Relaxed structures: P63/mmc WS2(0001) on Fm-3m Ar(111)

4 cells of WS2(0001) on 3 of Ar(111), with [2-1-10] along [1-21]; the film is strained by +0.1% and +0.1% in the plane and +0.5% along its normal. The learned potential PET-MAD placed the film on the substrate, for up to three pairs of terminations. DFT then relaxed up to 6 Å on each side of the interface, with the rest of the substrate held and the rest of the film rigid, and the same atoms of each slab alone.

The interface (21 Ar, 32 S and 16 W atoms), relaxed in r2SCAN+rVV10:
69
Lattice="0 6.3399 0 -5.4905 -3.1699 0 0 0 57.6" pbc="T T F"
Ar -3.694 -0.013 6.934
Ar -0.034 -0.013 6.934
Ar -1.864 3.157 6.934
Ar -3.703 -2.132 10.022
Ar -1.873 1.038 10.022
Ar -0.043 4.208 10.022
Ar -1.83 -1.057 13.162
Ar -3.66 2.113 13.162
Ar 0 2.113 13.162
Ar -3.66 0 16.151
Ar 0 0 16.151
Ar -1.83 3.17 16.151
Ar -3.66 -2.113 19.139
Ar -1.83 1.057 19.139
Ar 0 4.227 19.139
Ar -5.116 -0.646 22.322
Ar -1.45 -0.632 22.349
Ar -3.293 2.536 22.337
Ar -3.317 0.437 25.364
Ar -1.427 3.605 25.392
Ar -5.106 -2.725 25.47
S -5.221 -1.05 28.925
S -2.474 0.534 28.928
S -5.221 2.117 28.926
S -2.478 3.704 28.927
W -4.305 0.533 30.49
W -1.56 2.12 30.49
W -4.307 3.703 30.489
W -1.56 5.288 30.49
S -5.22 -1.051 32.053
S -2.474 0.534 32.053
S -5.22 2.118 32.053
S -2.477 3.704 32.053
S -4.307 0.533 35.164
S -1.562 2.118 35.164
S -4.307 3.703 35.164
S -1.562 5.288 35.164
W -5.221 -1.053 36.727
W -2.476 0.532 36.727
W -5.221 2.117 36.727
W -2.476 3.702 36.727
S -4.308 0.533 38.29
S -1.562 2.118 38.29
S -4.308 3.703 38.29
S -1.562 5.288 38.29
S -5.221 -1.052 41.407
S -2.476 0.532 41.407
S -5.221 2.117 41.407
S -2.476 3.702 41.407
W -4.308 0.533 42.968
W -1.563 2.118 42.968
W -4.308 3.703 42.968
W -1.563 5.288 42.968
S -5.221 -1.053 44.53
S -2.476 0.532 44.53
S -5.221 2.117 44.53
S -2.476 3.702 44.53
S -4.306 0.535 47.581
S -1.56 2.12 47.581
S -4.306 3.705 47.581
S -1.56 5.29 47.581
W -5.22 -1.052 49.143
W -2.475 0.533 49.143
W -5.22 2.118 49.143
W -2.475 3.703 49.143
S -4.304 0.534 50.704
S -1.559 2.119 50.704
S -4.304 3.703 50.704
S -1.559 5.288 50.704

The strained slab of P63/mmc WS2(0001) alone (32 S and 16 W atoms), relaxed in r2SCAN+rVV10:
48
Lattice="0 6.3399 0 -5.4905 -3.1699 0 0 0 35.84" pbc="T T F"
S -5.22 -1.052 7.064
S -2.475 0.533 7.064
S -5.22 2.118 7.064
S -2.475 3.703 7.064
W -4.307 0.533 8.625
W -1.562 2.118 8.625
W -4.307 3.703 8.624
W -1.562 5.288 8.624
S -5.22 -1.052 10.185
S -2.476 0.533 10.185
S -5.221 2.118 10.185
S -2.476 3.703 10.185
S -4.307 0.534 13.236
S -1.562 2.119 13.236
S -4.307 3.704 13.236
S -1.562 5.289 13.236
W -5.221 -1.052 14.799
W -2.476 0.533 14.799
W -5.221 2.118 14.799
W -2.476 3.703 14.799
S -4.307 0.533 16.362
S -1.562 2.118 16.362
S -4.307 3.703 16.362
S -1.562 5.288 16.362
S -5.221 -1.052 19.479
S -2.476 0.533 19.479
S -5.221 2.118 19.479
S -2.476 3.703 19.479
W -4.308 0.534 21.04
W -1.562 2.119 21.04
W -4.308 3.704 21.04
W -1.562 5.289 21.04
S -5.221 -1.052 22.602
S -2.476 0.533 22.602
S -5.221 2.118 22.602
S -2.476 3.703 22.602
S -4.305 0.536 25.653
S -1.56 2.121 25.653
S -4.305 3.706 25.653
S -1.56 5.291 25.653
W -5.22 -1.051 27.214
W -2.475 0.533 27.214
W -5.22 2.118 27.214
W -2.475 3.703 27.214
S -4.304 0.534 28.776
S -1.559 2.119 28.776
S -4.304 3.704 28.776
S -1.559 5.289 28.776
